Relaxed structures: amorphous SiO2/HfO2 with an oxide layer of 50% Ga and 50% P

Each slab has the added oxide between SiO2 below and HfO2 above. Learned potentials melted, quenched and relaxed it. DFT then relaxed only its middle, for up to 12 steps.

A slab (Ga4Hf24O112P4Si24), relaxed in r2SCAN:
168
Lattice="10.5 0 0 0 10.5 0 0 0 29" pbc="T T F"
O 4.976 3.59 5.09
O 7.311 4.863 5.141
O 5.118 6.359 5.15
O 6.064 8.851 5.202
O 5.819 0.955 5.291
O 8.28 0.032 5.423
O 8.697 2.614 5.396
O 0.345 1.408 5.469
O 3.318 1.573 5.568
Si 5.746 4.946 5.606
Si 4.845 2.131 5.842
O 3.46 8.271 5.805
Si 6.719 10.214 5.827
O 9.864 5.05 5.899
Si 5.002 7.804 5.88
Si 9.296 1.217 5.972
Si 8.514 4.124 5.954
Si 1.825 1.175 6.146
O 1.703 10.051 6.152
O 1.164 7.209 6.357
Si 2.095 8.552 6.632
Si 0.31 5.913 6.931
O 5.679 4.941 7.239
O 1.847 2.175 7.434
O 5.481 2.404 7.352
O 7.958 3.794 7.45
O 5.318 7.782 7.48
O 6.62 9.999 7.464
O 9.252 0.925 7.602
O 1.253 4.799 7.663
Si 6.4 3.652 7.923
O 9.771 6.56 7.957
O 2.117 8.838 8.23
Si 1.799 3.466 8.413
Si 5.643 9.071 8.413
O 8.858 8.914 8.631
O 4.357 10.012 8.731
Si 8.951 0.024 8.922
Si 9.383 7.481 9.197
O 3.1 3.879 9.311
Si 2.881 9.749 9.32
O 0.737 2.853 9.53
O 6.5 3.652 9.496
O 2.292 0.704 9.687
O 10.266 0.288 9.818
O 6.08 8.448 9.841
O 7.708 0.516 9.857
O 8.268 6.618 9.984
Si 0.895 1.368 10.151
O 0.124 7.7 10.225
O 3.433 6.224 10.47
O 2.829 8.892 10.656
Si 3.415 4.613 10.759
Si 6.385 3.714 11.09
Si 7.271 0.706 11.428
O 4.85 4.127 11.365
Si 3.151 7.516 11.413
Si 5.97 8.483 11.478
O 6.747 2.227 11.636
Si 8.078 6.311 11.567
O 7.391 4.845 11.721
O 0.813 1.501 11.764
Si 0.219 7.547 11.84
O 6.174 10.063 11.825
O 2.326 4.322 11.895
O 7.152 7.544 12.096
O 4.589 7.875 12.099
O 1.764 7.21 12.248
O 9.578 6.424 12.261
O 8.543 0.438 12.391
O 10.282 8.936 12.524
P 1.118 1.528 13.266
Si 9.461 10.036 13.363
O 2.54 1.016 13.457
Ga 2.289 4.161 13.693
O 0.882 2.914 13.814
O 0.11 0.578 13.958
O 5.62 1.367 14.16
Ga 3.833 1.727 14.58
O 8.7 9.376 14.585
O 3.619 3.477 14.654
O 1.693 5.571 14.814
O 2.831 8.944 14.874
O 7.828 2.368 14.955
O 8.348 5.66 15.124
P 6.486 1.74 15.36
Ga 8.205 3.953 15.835
Hf 10.094 5.909 15.888
O 10.157 3.927 16.018
Ga 7.656 9.28 16.027
O 3.669 0.509 16.067
P 2.269 6.248 16.136
P 2.746 9.702 16.109
O 6.675 0.431 16.222
O 3.674 6.741 16.175
O 6.347 8.072 16.178
O 5.73 2.698 16.265
O 1.138 7.277 16.337
O 1.358 10.04 16.673
O 2.031 5.153 17.261
O 7.501 4.16 17.534
O 3.554 9.106 17.463
O 8.871 9.386 17.5
Hf 5.24 7.457 17.643
O 9.315 2.03 17.797
O 9.723 5.652 17.825
Hf 5.008 0.414 17.877
O 1.261 1.981 17.866
O 3.975 2.219 17.934
Hf 10.468 0.341 17.993
Hf 0.19 3.704 18.013
O 4.713 5.463 18.08
Hf 5.52 3.63 18.237
O 6.088 9.328 18.57
O 6.358 1.609 18.699
O 6.961 6.994 18.675
Hf 8.185 5.517 19.221
Hf 2.928 5.561 19.253
O 1.683 7.171 19.263
Hf 7.968 8.831 19.269
Hf 2.649 2.099 19.352
Hf 8.066 2.24 19.373
Hf 2.576 8.869 19.413
O 1.307 10.471 19.422
O 1.627 3.943 19.45
O 3.951 0.275 19.671
O 9.052 0.264 19.709
O 9.46 3.795 19.732
O 4.166 7.434 19.68
O 6.843 3.934 19.792
O 9.163 7.322 19.845
O 4.087 3.739 19.85
O 2.909 2.048 21.434
O 8.16 2.044 21.433
O 2.912 5.541 21.428
O 8.159 5.546 21.428
O 2.909 9.057 21.426
O 8.158 9.056 21.424
O 0.185 2.046 21.632
O 5.435 2.043 21.622
O 0.182 5.543 21.625
O 5.433 5.539 21.629
O 0.182 9.047 21.622
O 5.432 9.042 21.626
Hf 4.316 0.293 21.914
Hf 9.566 0.296 21.917
Hf 4.316 3.789 21.919
Hf 9.568 3.792 21.92
Hf 4.322 7.291 21.916
Hf 9.569 7.296 21.912
Hf 1.653 2.044 23.02
Hf 6.9 2.04 23.015
Hf 1.654 5.543 23.011
Hf 6.904 5.54 23.014
Hf 1.653 9.048 23.009
Hf 6.905 9.044 23.011
O 0.5 0.293 23.443
O 2.942 0.296 23.388
O 5.749 0.293 23.44
O 8.191 0.292 23.389
O 0.504 3.797 23.446
O 2.944 3.795 23.392
O 5.752 3.788 23.444
O 8.192 3.795 23.388
O 0.507 7.295 23.434
O 2.946 7.297 23.381
O 5.757 7.291 23.44
O 8.196 7.297 23.381

A slab (Ga4Hf24O112P4Si24), relaxed in r2SCAN:
168
Lattice="10.5 0 0 0 10.5 0 0 0 30" pbc="T T F"
O 4.485 0.013 5.008
O 4.401 7.62 5.071
O 4.502 2.638 5.554
O 2.312 8.982 5.648
Si 3.951 9.093 5.607
O 3.802 5.15 5.75
Si 5.057 1.201 6.005
O 6.688 1.162 6.17
O 2.048 3.235 6.382
Si 3.596 3.694 6.399
Si 4.222 6.594 6.351
O 0.42 6.954 6.785
Si 1.615 8.083 6.857
O 10.227 4.294 7.008
O 8.996 0.065 7.057
O 5.656 6.439 7.094
O 4.698 9.013 7.071
O 8.428 6.353 7.283
O 2.917 7.122 7.266
Si 7.608 0.792 7.486
O 4.47 0.941 7.522
Si 0.862 3.185 7.483
Si 9.959 5.845 7.524
O 0.477 1.61 7.665
O 0.916 9.347 7.658
Si 10.395 0.1 7.919
O 4.059 3.789 7.946
Si 6.963 6.134 7.986
Si 5.059 10.08 8.219
O 6.933 4.547 8.277
O 8.03 2.126 8.357
O 6.671 10.283 8.385
O 1.39 3.783 8.909
O 0.04 5.977 9.051
Si 7.173 3.224 9.189
O 6.977 7.122 9.197
O 5.749 2.51 9.477
Si 4.368 3.347 9.473
O 4.313 9.598 9.546
O 9.779 10.327 9.482
Si 1.315 5.215 9.733
O 2.742 6.077 9.856
O 3.201 2.495 10.151
O 4.699 4.604 10.467
O 7.854 3.614 10.59
Si 7.073 7.203 10.788
O 8.095 8.5 10.845
Si 9.001 9.854 10.838
Si 4.073 6.027 10.89
O 2.531 0.267 11.13
O 5.431 6.986 11.076
Si 3.917 9.939 11.069
O 0.886 4.956 11.245
O 7.929 0.453 11.434
Si 2.472 1.86 11.451
O 7.896 6.045 11.553
O 5.2 0.225 11.679
O 0.959 2.398 11.689
O 3.608 8.613 11.909
Si 7.978 4.469 11.966
O 10.236 9.727 11.952
Si 0.497 3.842 12.346
Si 6.659 0.124 12.414
O 3.318 6.151 12.357
O 9.396 4 12.602
O 3.382 2.119 12.746
Si 2.862 7.606 12.894
O 1.274 7.997 12.854
O 6.774 4.242 13.022
O 6.8 9.144 13.059
P 0.343 9.209 13.285
O 6.51 1.216 13.632
O 1.329 4.134 13.665
O 9.716 8.592 14.104
O 1.102 10.236 14.084
Hf 4.449 1.438 14.284
O 4.136 9.933 14.271
O 4.685 3.505 14.513
O 3.327 7.658 14.471
Si 6.233 4.129 14.566
Ga 2.761 3.747 14.657
Ga 7.138 9.004 14.807
Ga 7.99 1.55 15.159
O 9.804 1.8 15.222
O 2.624 1.982 15.303
O 6.011 5.532 15.278
P 4.057 8.783 15.262
O 7.186 3.14 15.384
O 5.495 8.271 15.583
O 7.926 7.554 15.71
O 7.847 10.326 15.754
O 2.585 5.137 15.857
O 0.814 6.933 16.033
Hf 0.883 1.134 16.051
O 5.154 0.922 16.157
Hf 9.774 8.222 16.166
O 0.115 4.551 16.403
P 1.267 5.538 16.517
Ga 6.443 6.735 16.476
O 3.38 9.115 16.547
O 10.401 9.972 16.812
P 5.317 1.237 17.628
O 0.839 2.367 17.739
O 6.622 1.992 17.795
O 1.891 0.161 18.078
O 8.47 4.783 18.08
O 1.507 5.523 18.062
O 9.357 7.998 18.125
O 4.034 1.841 18.172
O 6.528 6.879 18.263
O 5.458 10.341 18.441
Hf 10.35 4.03 18.483
O 1.643 8.304 18.454
Hf 3.398 9.324 18.68
O 5.366 4.396 18.917
Hf 0.13 9.634 18.921
O 3.907 7.437 18.966
Hf 7.094 3.522 19.192
Hf 8.341 6.543 19.188
Hf 2.222 1.744 19.272
O 9.082 2.835 19.733
Hf 1.809 6.824 19.801
O 10.232 5.719 19.884
Hf 5.115 6.081 19.885
O 1.072 3.366 20.128
O 8.668 10.063 20.065
Hf 6.693 10.3 20.19
O 6.336 1.925 20.334
O 3.198 5.313 20.266
O 0.655 0.753 20.417
O 7.304 5.231 20.372
O 0.337 8.354 20.444
O 3.096 10.444 20.423
O 3.456 2.478 20.731
O 6.246 8.466 20.732
O 8.583 7.415 21.086
O 2.781 7.714 21.303
Hf 10.089 2.297 21.427
Hf 2.405 4.053 21.637
Hf 5.027 2.255 21.932
O 5.469 6.176 21.921
Hf 9.652 9.209 21.9
O 5.824 0.224 22.049
Hf 9.743 5.864 21.955
O 1.28 5.594 22.194
Hf 2.183 0.503 22.429
O 9.373 3.928 22.476
Hf 7.045 7.546 22.511
O 9.332 0.76 22.572
O 1.431 2.431 22.602
O 4.065 4.055 22.703
O 0.898 9.558 22.733
O 6.853 2.635 22.767
O 10.311 7.469 22.981
Hf 1.902 7.627 22.984
O 7.988 9.226 23.128
O 8.109 5.968 23.217
O 3.899 1.246 23.253
Hf 7.621 0.884 23.687
Hf 4.707 5.768 23.726
O 3.019 9.36 23.685
Hf 4.939 9.811 23.666
O 5.505 7.839 23.837
Hf 7.745 4.011 23.902
O 2.953 6.5 24.229
O 6.091 4.77 24.701
O 8.344 2.355 24.806
O 6.179 0.192 24.857

A slab (Ga4Hf24O112P4Si24), relaxed in r2SCAN:
168
Lattice="10.5 0 0 0 10.5 0 0 0 29" pbc="T T F"
O 0.985 2.749 5.013
O 1.237 5.369 5.14
O 4.037 5.784 5.211
O 2.121 0.061 5.387
O 10.129 0.573 5.388
O 2.299 7.861 5.365
O 9.185 4.072 5.596
Si 1.067 1.28 5.723
Si 0.334 4.105 5.711
O 6.572 4.59 5.699
Si 2.515 6.272 5.688
O 8.583 8.67 5.693
O 7.373 2.01 5.775
O 6.233 7.219 5.759
Si 5.492 5.781 6.025
Si 7.741 3.559 6.227
O 6.373 9.893 6.232
Si 1.964 9.177 6.262
Si 9.562 9.841 6.301
Si 7.108 8.425 6.392
Si 7.122 0.737 6.79
O 0.416 9.106 6.812
O 8.574 0.166 7.318
O 1.441 1.63 7.291
O 0.587 4.054 7.311
O 2.531 6.176 7.306
O 5.068 5.57 7.585
O 2.905 9.26 7.588
O 7.752 3.458 7.883
O 3.155 3.699 7.856
O 6.284 1.317 8.047
Si 1.657 3.068 8.028
O 7.347 8.009 7.951
Si 3.575 5.255 8.14
Si 6.834 2.592 8.884
Si 2.748 8.836 9.132
O 1.462 7.868 9.34
Si 7.761 7.414 9.418
O 9.373 7.486 9.533
O 1.453 3.174 9.648
O 5.786 3.658 9.567
O 7.341 5.847 9.552
O 3.327 5.576 9.672
O 4.087 8.033 9.664
O 2.533 10.201 9.952
O 7.746 1.979 10.07
Si 0.297 7.127 10.183
O 0.532 5.536 10.291
Si 6.41 4.897 10.472
Si 3.966 6.713 10.633
O 7.082 8.175 10.704
Si 1.239 4.207 10.914
O 5.31 5.923 11.125
O 0.655 0.921 11.348
Si 2.159 0.31 11.399
Si 7.619 2.449 11.607
O 7.311 4.05 11.551
O 0.395 7.742 11.697
O 3.263 1.369 11.842
O 2.984 7.188 11.821
O 0.199 3.46 11.91
O 2.472 4.607 11.897
O 6.429 1.55 12.325
Si 6.923 8.162 12.333
Si 10.489 1.939 12.434
Si 1.783 8.058 12.449
O 8.849 1.858 12.462
O 2.175 9.599 12.483
Ga 4.653 1.843 12.827
O 7.569 6.646 12.784
O 5.431 8.176 12.963
O 7.714 9.409 12.957
O 4.548 3.582 13.05
Si 3.269 4.51 13.349
Ga 7.116 0.425 13.73
O 0.565 1.539 13.869
O 3.865 5.85 14.04
O 1.606 7.663 14.017
O 7.085 4.362 14.126
P 7.601 5.789 14.081
O 5.23 0.739 14.389
O 2.225 3.945 14.421
Ga 4.91 7.235 14.424
O 9.017 5.836 14.622
Ga 1.631 2.381 15.045
O 6.553 6.434 15.09
O 8.008 0.883 15.182
O 10.283 8.973 15.233
P 0.904 7.967 15.351
O 3.151 1.331 15.471
P 4.649 1.407 15.732
O 5.088 2.873 15.664
O 0.579 6.648 15.954
O 4.367 8.073 16.016
O 7.324 8.78 16.121
Hf 6.295 4.382 16.197
O 1.971 8.707 16.244
O 0.461 3.104 16.29
Hf 9.958 4.967 16.304
Hf 8.82 9.995 16.266
O 8.142 3.756 16.593
O 5.201 0.732 16.994
P 3.237 8.116 17.045
O 5.969 5.947 17.525
O 8.767 6.112 17.539
O 2.839 6.768 17.583
O 9.172 0.956 17.741
O 1.864 1.085 17.707
Hf 7.246 7.639 17.746
O 5.964 3.433 18.045
O 0.575 4.99 17.984
O 3.451 9.163 18.137
O 8.792 8.922 18.171
Hf 0.991 2.769 18.264
Hf 7.896 2.639 18.364
O 6.058 8.813 18.827
O 9.658 3.338 18.974
O 2.556 3.724 18.99
Hf 5.595 0.135 19.058
Hf 2.222 5.622 19.248
O 0.666 9.233 19.331
Hf 2.187 10.479 19.256
Hf 5.882 5.096 19.38
Hf 9.297 5.346 19.378
Hf 9.548 10.271 19.408
O 7.336 1.048 19.626
O 3.966 0.909 19.835
O 0.539 1.292 19.848
O 7.583 4.036 19.788
O 7.456 6.525 19.758
O 4.108 6.12 19.851
O 0.455 6.408 19.952
O 2.233 5.234 21.492
O 5.742 5.239 21.488
O 9.24 5.238 21.495
O 2.235 10.482 21.491
O 5.744 10.486 21.488
O 9.245 10.485 21.484
O 2.238 2.506 21.691
O 5.741 2.51 21.681
O 9.239 2.513 21.682
O 2.248 7.759 21.688
O 5.747 7.762 21.679
O 9.25 7.76 21.687
Hf 0.487 1.392 21.974
Hf 3.991 1.395 21.976
Hf 7.492 1.394 21.97
Hf 0.497 6.643 21.981
Hf 3.997 6.645 21.974
Hf 7.497 6.645 21.975
Hf 2.239 3.978 23.076
Hf 5.742 3.979 23.07
Hf 9.239 3.978 23.076
Hf 2.248 9.228 23.076
Hf 5.75 9.227 23.071
Hf 9.25 9.231 23.072
O 0.491 0.017 23.445
O 3.993 0.019 23.444
O 7.501 0.019 23.439
O 3.989 5.269 23.442
O 7.488 5.271 23.448
O 0.485 2.826 23.503
O 3.993 2.83 23.501
O 7.489 2.829 23.498
O 0.491 5.267 23.453
O 0.502 8.075 23.508
O 4.003 8.078 23.503
O 7.496 8.078 23.5

A slab (Ga4Hf24O112P4Si24), relaxed in r2SCAN:
168
Lattice="10.5 0 0 0 10.5 0 0 0 30" pbc="T T F"
O 5.09 1.649 5.506
O 2.459 2.173 5.521
O 3.092 10.142 5.488
O 7.808 2.2 5.771
O 2.63 7.328 5.795
Si 3.602 1.123 5.991
O 6.095 4.151 6.032
O 10.441 2.784 6.086
O 9.418 0.23 6.249
Si 6.279 2.517 6.222
O 2.141 4.635 6.179
O 0.182 6.115 6.241
Si 3.26 8.761 6.338
Si 1.507 3.139 6.418
Si 9.194 1.832 6.547
Si 1.749 6.162 6.571
O 4.846 8.746 6.562
O 8.343 5.433 6.678
O 9.32 8.074 6.805
Si 6.777 5.261 7.023
O 6.265 6.781 6.978
O 7.219 9.412 7.101
Si 9.443 6.507 7.177
Si 8.832 9.543 7.202
Si 6.088 8.315 7.468
O 3.617 1.126 7.622
O 6.202 2.205 7.821
O 2.619 8.9 7.816
O 1.699 2.822 8.013
O 8.988 1.961 8.172
O 1.749 6.509 8.179
O 6.53 4.688 8.522
Si 3.077 2.262 8.649
O 4.138 3.494 8.749
O 9.324 9.931 8.7
O 9.465 6.393 8.809
Si 5.746 3.326 8.899
Si 2.61 7.685 8.891
O 5.972 8.357 9.101
O 3.969 6.852 9.204
Si 9.187 0.895 9.383
O 2.976 1.586 10.115
Si 5.185 7.386 10.115
O 1.994 8.439 10.137
O 0.016 1.217 10.249
O 7.953 0.836 10.435
O 6.088 2.89 10.393
Si 9.339 6.641 10.429
O 5.976 6.11 10.648
O 8.517 7.988 10.912
O 8.474 5.433 11.138
O 0.262 6.913 11.212
O 4.706 8.262 11.358
Si 1.176 8.236 11.503
Si 3.132 1.439 11.724
Si 0.268 0.743 11.788
Si 6.986 5.658 11.82
O 0.397 9.617 11.802
Si 5.817 2.889 11.982
Si 7.881 0.722 12.057
O 4.244 2.524 12.248
O 3.661 10.469 12.161
O 1.603 1.507 12.319
Si 8.016 8.239 12.448
O 6.347 4.342 12.518
Si 3.782 8.902 12.492
O 7.402 9.724 12.504
O 9.388 1.046 12.611
O 6.775 1.748 12.624
O 2.351 8.127 12.626
O 7.092 6.952 12.825
O 9.229 8.206 13.566
O 4.582 8.685 13.896
O 2.241 4.112 14.574
O 4.05 6.33 14.627
P 4.327 7.735 15.112
P 9.496 8.038 15.088
O 0.427 7.493 15.219
O 0.442 1.514 15.516
Ga 1.156 3.187 15.657
Ga 3.317 4.955 15.697
O 8.52 7.049 15.694
O 9.436 9.404 15.773
O 5.612 7.755 15.946
O 3.162 8.328 15.887
O 4.89 4.103 16.164
O 10.296 4.323 16.163
O 7.321 4.637 16.447
O 6.586 10.312 16.717
O 6.432 2.312 16.762
Hf 10.366 0.38 16.867
Hf 1.5 7.681 16.939
P 6.13 3.883 16.973
Hf 9.141 5.51 16.98
O 2.305 2.932 17.103
O 2.6 5.957 17.215
Ga 5.904 8.743 17.431
O 1.427 9.641 17.377
P 7.042 1.049 17.495
O 8.555 1.173 17.477
O 10.263 7.032 18.002
O 5.89 4.162 18.46
O 4.477 9.033 18.552
O 0.624 1.106 18.711
O 8.551 4.923 18.834
O 6.682 7.691 18.772
O 6.486 1.014 18.888
Hf 2.052 2.623 18.959
O 0.818 4.34 18.957
O 1.913 7.824 19.081
O 3.477 1.161 19.349
Hf 2.345 5.758 19.292
Hf 2.565 9.82 19.268
Ga 7.735 6.416 19.569
O 3.35 3.982 19.767
O 9.351 9.575 19.875
O 4.087 6.338 20.098
Hf 10.473 7.965 20.197
Hf 5.172 8.058 20.345
Hf 5.199 0.741 20.434
Hf 10.031 0.939 20.445
O 8.978 2.603 20.405
Hf 9.957 4.34 20.409
Hf 5.183 4.44 20.357
O 9.179 6.479 20.661
O 6.431 6.078 20.845
O 3.839 9.545 20.823
O 1.186 9.737 20.792
O 1.019 2.564 20.868
O 5.889 2.635 20.893
O 1.144 6.107 20.864
O 6.396 9.654 20.892
O 5.17 0.901 22.507
O 10.421 0.906 22.495
O 5.166 4.396 22.509
O 10.416 4.402 22.495
O 5.167 7.892 22.508
O 10.418 7.904 22.497
O 2.45 0.901 22.691
O 7.699 0.899 22.701
O 2.446 4.405 22.693
O 7.693 4.396 22.709
O 2.448 7.904 22.693
O 7.696 7.899 22.704
Hf 6.582 2.646 22.995
Hf 1.332 2.652 22.974
Hf 6.582 6.147 22.995
Hf 1.331 6.153 22.977
Hf 6.585 9.649 22.991
Hf 1.333 9.653 22.977
Hf 3.916 0.899 24.088
Hf 9.174 0.9 24.086
Hf 3.915 4.401 24.089
Hf 9.173 4.397 24.087
Hf 3.915 7.9 24.089
Hf 9.172 7.899 24.087
O 5.211 2.647 24.468
O 8.026 2.646 24.52
O 2.769 2.652 24.504
O 10.469 2.653 24.453
O 5.212 6.145 24.468
O 2.769 6.154 24.508
O 8.027 6.151 24.517
O 10.468 6.151 24.453
O 5.211 9.649 24.458
O 2.768 9.651 24.511
O 8.025 9.651 24.517
O 10.467 9.655 24.452

A slab (Ga4Hf24O112P4Si24), relaxed in r2SCAN:
168
Lattice="10.5 0 0 0 10.5 0 0 0 29" pbc="T T F"
O 4.387 8.602 5.002
O 2.157 7.042 5.142
O 7.006 9.18 5.167
O 1.742 9.541 5.22
O 4.971 0.527 5.412
O 9.665 8.575 5.429
Si 2.89 8.423 5.577
Si 5.517 9.542 5.718
O 10.315 5.756 5.822
O 10.125 0.453 5.949
O 5.868 2.868 5.856
O 2.182 4.626 5.881
O 7.888 6.806 5.926
O 8.047 4.34 6.026
Si 8.16 8.385 6
Si 0.329 9.527 6.039
Si 1.388 6 6.119
O 3.144 2.26 6.165
Si 4.702 1.822 6.323
O 0.4 2.81 6.34
Si 8.85 5.644 6.49
Si 1.938 3.24 6.644
Si 7.188 3.207 6.748
Si 9.874 1.693 6.921
O 8.286 2.009 6.904
O 3.113 8.473 7.194
O 5.635 9.435 7.332
O 8.072 8.752 7.595
O 0.643 9.047 7.577
O 1.496 6.551 7.651
O 4.987 1.571 7.916
O 8.966 5.626 8.114
Si 1.843 8.073 8.118
O 1.97 3.516 8.229
O 6.578 3.609 8.218
O 10.328 1.296 8.406
Si 6.776 9.222 8.459
Si 5.43 2.733 8.972
O 7.048 0.062 9.301
O 4.147 3.573 9.428
Si 2.613 3.131 9.639
O 6.512 8.076 9.582
Si 9.133 5.262 9.679
O 2.19 8.284 9.653
Si 0.576 1.145 9.828
O 2.171 1.546 9.812
O 8.712 3.717 10.008
O 0.142 5.588 10.215
O 0.172 10.169 10.303
O 5.84 2.08 10.372
O 8.107 6.162 10.508
Si 6.661 0.749 10.711
Si 7.404 7.56 10.848
O 10.487 2.148 10.943
O 2.095 3.987 10.889
Si 8.982 2.641 11.196
O 8.605 8.64 11.164
O 8.035 1.338 11.318
Si 1.294 5.304 11.337
Si 2.199 8.098 11.262
O 2.401 6.496 11.511
Si 10.027 9.352 11.536
O 5.771 10.267 11.646
O 0.71 8.289 11.872
O 3.306 9.141 11.88
O 6.432 7.247 12.096
O 8.939 3.368 12.628
Si 4.525 9.952 12.665
O 0.554 5.015 12.757
O 9.841 10.256 12.855
O 4.234 0.944 13.315
Si 9.922 4.212 13.563
Hf 5.579 7.146 13.851
O 4.936 8.981 13.876
O 2.098 1.097 14.343
O 8.879 5.23 14.304
O 9.439 7.611 14.283
O 4.309 5.851 14.411
Ga 9.507 9.402 14.375
O 3.674 3.094 14.548
P 3.543 1.565 14.602
O 0.057 3.279 14.726
O 7.154 6.869 15.013
O 7.966 10.108 15.046
P 8.649 6.557 15.067
Ga 0.623 1.462 15.383
Ga 3.473 4.689 15.521
O 6.734 1.753 15.591
O 0.33 10.006 15.551
O 4.205 1.051 15.877
O 1.726 5.297 15.922
P 7.87 0.829 15.953
O 9.249 1.535 16.138
O 1.599 7.935 16.248
Ga 0.593 4.01 16.429
O 9.106 6.383 16.48
O 1.554 2.411 16.637
P 1.097 9.251 16.747
O 2.101 10.251 17.245
O 3.808 5.037 17.332
O 7.536 0.42 17.427
Hf 5.559 1.586 17.459
Hf 2.379 6.498 17.717
O 10.484 8.96 17.825
O 10.165 3.698 17.953
O 7.077 2.893 18.148
O 3.607 7.931 18.129
O 7.453 8.228 18.092
O 3.987 2.565 18.193
O 0.429 6.284 18.38
Hf 9.097 7.198 18.445
Hf 2.126 1.704 18.505
Hf 8.927 1.879 18.542
O 0.226 1.029 18.625
O 5.32 0.067 18.745
Hf 4.033 4.31 19.433
O 5.613 5.463 19.35
O 2.336 5.444 19.513
Hf 7.067 9.509 19.48
O 8.745 5.593 19.553
Hf 3.72 9.209 19.586
Hf 7.111 4.288 19.713
Hf 0.294 4.667 19.656
O 2.353 0.269 19.808
O 8.638 0.343 19.765
Hf 0.317 9.815 19.782
O 1.787 3.06 19.942
O 9.018 3.099 20.131
O 1.823 8.38 20.12
O 9.195 8.368 20.1
O 5.506 3.057 20.231
O 5.496 8.431 20.206
O 0.225 4.261 21.778
O 3.726 4.262 21.779
O 7.228 4.258 21.779
O 0.234 9.512 21.774
O 3.733 9.507 21.774
O 7.227 9.51 21.777
O 0.226 1.736 21.972
O 3.729 1.734 21.965
O 7.224 1.733 21.97
O 0.223 6.984 21.973
O 3.727 6.982 21.975
O 7.231 6.98 21.967
Hf 1.977 2.851 22.258
Hf 5.476 2.853 22.26
Hf 8.975 2.851 22.26
Hf 1.976 8.098 22.258
Hf 5.48 8.099 22.259
Hf 8.976 8.101 22.258
Hf 0.228 0.263 23.358
Hf 3.729 0.263 23.356
Hf 7.226 0.265 23.361
Hf 0.222 5.513 23.363
Hf 3.724 5.512 23.365
Hf 7.227 5.514 23.362
O 1.974 4.217 23.734
O 5.473 4.221 23.735
O 8.974 4.221 23.733
O 1.981 9.467 23.729
O 5.48 9.47 23.731
O 8.981 9.473 23.726
O 1.981 1.409 23.781
O 5.474 1.414 23.788
O 8.975 1.413 23.787
O 1.97 6.659 23.787
O 5.479 6.662 23.786
O 8.973 6.665 23.793
